Relaxed structures: F-43m BeSe(110) on Fm-3m PbSe(110)

3 cells of BeSe(110) on 2 of PbSe(110), with [1-1-2] along [001]; the film is strained by −2.7% and −2.7% in the plane and +1.5% along its normal. The learned potential PET-MAD placed the film on the substrate, for up to three pairs of terminations. DFT then relaxed up to 6 Å on each side of the interface, with the rest of the substrate held and the rest of the film rigid, and the same atoms of each slab alone.

The interface (30 Be, 22 Pb and 52 Se atoms), relaxed in r2SCAN+rVV10:
104
Lattice="0 6.145 0 -8.6904 0 0 0 0 56" pbc="T T F"
Se -4.348 2.986 7.536
Se -0.003 2.986 7.536
Pb -8.689 0.197 7.574
Pb -4.343 0.197 7.574
Pb -6.521 3.083 9.48
Pb -2.175 3.083 9.48
Se -6.516 6.138 9.504
Se -2.171 6.138 9.504
Pb -8.689 0.026 11.887
Pb -4.344 0.026 11.887
Se -8.688 3.039 11.888
Se -4.343 3.039 11.888
Se -6.518 0 13.97
Se -2.173 0 13.97
Pb -6.518 3.072 13.97
Pb -2.173 3.072 13.97
Pb -4.345 0 16.142
Pb 0 0 16.142
Se -4.345 3.072 16.142
Se 0 3.072 16.142
Se -6.518 0 18.315
Se -2.173 0 18.315
Pb -6.518 3.072 18.315
Pb -2.173 3.072 18.315
Pb -4.345 0 20.487
Pb 0 0 20.487
Se -4.345 3.072 20.487
Se 0 3.072 20.487
Se -6.518 0 22.66
Se -2.173 0 22.66
Pb -6.518 3.072 22.66
Pb -2.173 3.072 22.66
Pb -4.289 0.011 24.777
Pb -8.676 6.143 24.822
Se -8.674 3.074 24.922
Se -4.198 3.062 24.868
Se -2.193 6.101 26.88
Pb -1.992 3.071 26.958
Se -6.753 0.171 27.067
Pb -6.145 2.922 27.506
Pb -4.445 5.548 28.776
Pb -0.053 0.27 29.215
Se -8.097 3.68 29.412
Se -4.4 1.971 29.657
Be -5.2 1.164 31.65
Be -8.247 3.093 31.63
Se -7.402 1.071 31.684
Se -1.724 3.045 31.659
Se -4.555 5.203 31.7
Be -2.518 4.906 32.201
Be -8.103 0.08 33.531
Se -4.551 2.134 33.543
Se -7.456 4.149 33.474
Se -1.612 0.097 33.592
Be -2.369 2.166 33.555
Be -5.285 4.183 33.554
Se -7.436 1.096 35.39
Be -5.254 1.123 35.387
Se -1.64 3.147 35.406
Be -8.142 3.172 35.365
Se -4.547 5.197 35.39
Be -2.355 5.209 35.423
Be -8.147 0.096 37.237
Se -1.644 0.076 37.237
Se -4.541 2.124 37.237
Be -2.354 2.144 37.237
Se -7.438 4.173 37.237
Be -5.251 4.192 37.237
Se -7.438 1.1 39.088
Be -5.251 1.12 39.088
Se -1.644 3.149 39.088
Be -8.147 3.168 39.088
Se -4.541 5.197 39.088
Be -2.354 5.217 39.088
Be -8.147 0.096 40.938
Se -1.644 0.076 40.938
Se -4.541 2.124 40.938
Be -2.354 2.144 40.938
Se -7.438 4.173 40.938
Be -5.251 4.192 40.938
Se -7.438 1.1 42.788
Be -5.251 1.12 42.788
Se -1.644 3.149 42.788
Be -8.147 3.168 42.788
Se -4.541 5.197 42.788
Be -2.354 5.217 42.788
Be -8.152 0.09 44.609
Se -1.65 0.068 44.642
Se -4.547 2.116 44.642
Be -2.358 2.138 44.609
Se -7.444 4.165 44.642
Be -5.255 4.187 44.609
Se -7.438 1.099 46.455
Be -5.244 1.129 46.541
Se -1.645 3.148 46.455
Be -8.141 3.177 46.541
Se -4.542 5.196 46.455
Be -2.347 5.226 46.541
Be -2.568 1.841 47.897
Be -5.465 3.889 47.897
Be -8.361 5.937 47.897
Se -4.601 2.039 48.469
Se -7.498 4.087 48.469
Se -1.704 6.135 48.469

The strained slab of F-43m BeSe(110) alone (30 Be and 30 Se atoms), relaxed in r2SCAN+rVV10:
60
Lattice="0 6.145 0 -8.6904 0 0 0 0 30.24" pbc="T T F"
Se -7.489 1.022 6.653
Se -1.696 3.07 6.653
Se -4.593 5.119 6.653
Be -5.45 0.833 7.218
Be -8.347 2.881 7.218
Be -2.554 4.93 7.218
Be -8.137 0.107 8.58
Be -2.343 2.155 8.58
Be -5.24 4.203 8.58
Se -1.639 0.078 8.671
Se -4.536 2.127 8.671
Se -7.433 4.175 8.671
Se -7.44 1.091 10.485
Be -5.25 1.117 10.52
Se -1.647 3.14 10.485
Be -8.146 3.165 10.52
Se -4.544 5.188 10.485
Be -2.353 5.214 10.52
Be -8.142 0.098 12.345
Se -1.639 0.078 12.345
Se -4.536 2.127 12.345
Be -2.349 2.146 12.345
Se -7.433 4.175 12.345
Be -5.246 4.194 12.345
Se -7.433 1.103 14.195
Be -5.246 1.122 14.195
Be -8.142 3.17 14.195
Se -1.639 3.151 14.195
Se -4.536 5.199 14.195
Be -2.349 5.219 14.195
Be -8.142 0.098 16.045
Se -1.639 0.078 16.045
Se -4.536 2.127 16.045
Be -2.349 2.146 16.045
Se -7.433 4.175 16.045
Be -5.246 4.194 16.045
Se -7.433 1.103 17.895
Be -5.246 1.122 17.895
Be -8.142 3.17 17.895
Se -1.639 3.151 17.895
Se -4.536 5.199 17.895
Be -2.349 5.219 17.895
Be -8.147 0.092 19.716
Se -1.645 0.07 19.749
Se -4.542 2.118 19.749
Be -2.353 2.14 19.716
Se -7.439 4.167 19.749
Be -5.25 4.189 19.716
Se -7.433 1.101 21.562
Be -5.239 1.131 21.648
Se -1.64 3.15 21.562
Be -8.136 3.179 21.648
Se -4.537 5.198 21.562
Be -2.342 5.228 21.648
Be -2.563 1.843 23.004
Be -5.46 3.891 23.004
Be -8.357 5.939 23.004
Se -4.596 2.041 23.576
Se -7.493 4.089 23.576
Se -1.699 6.137 23.576
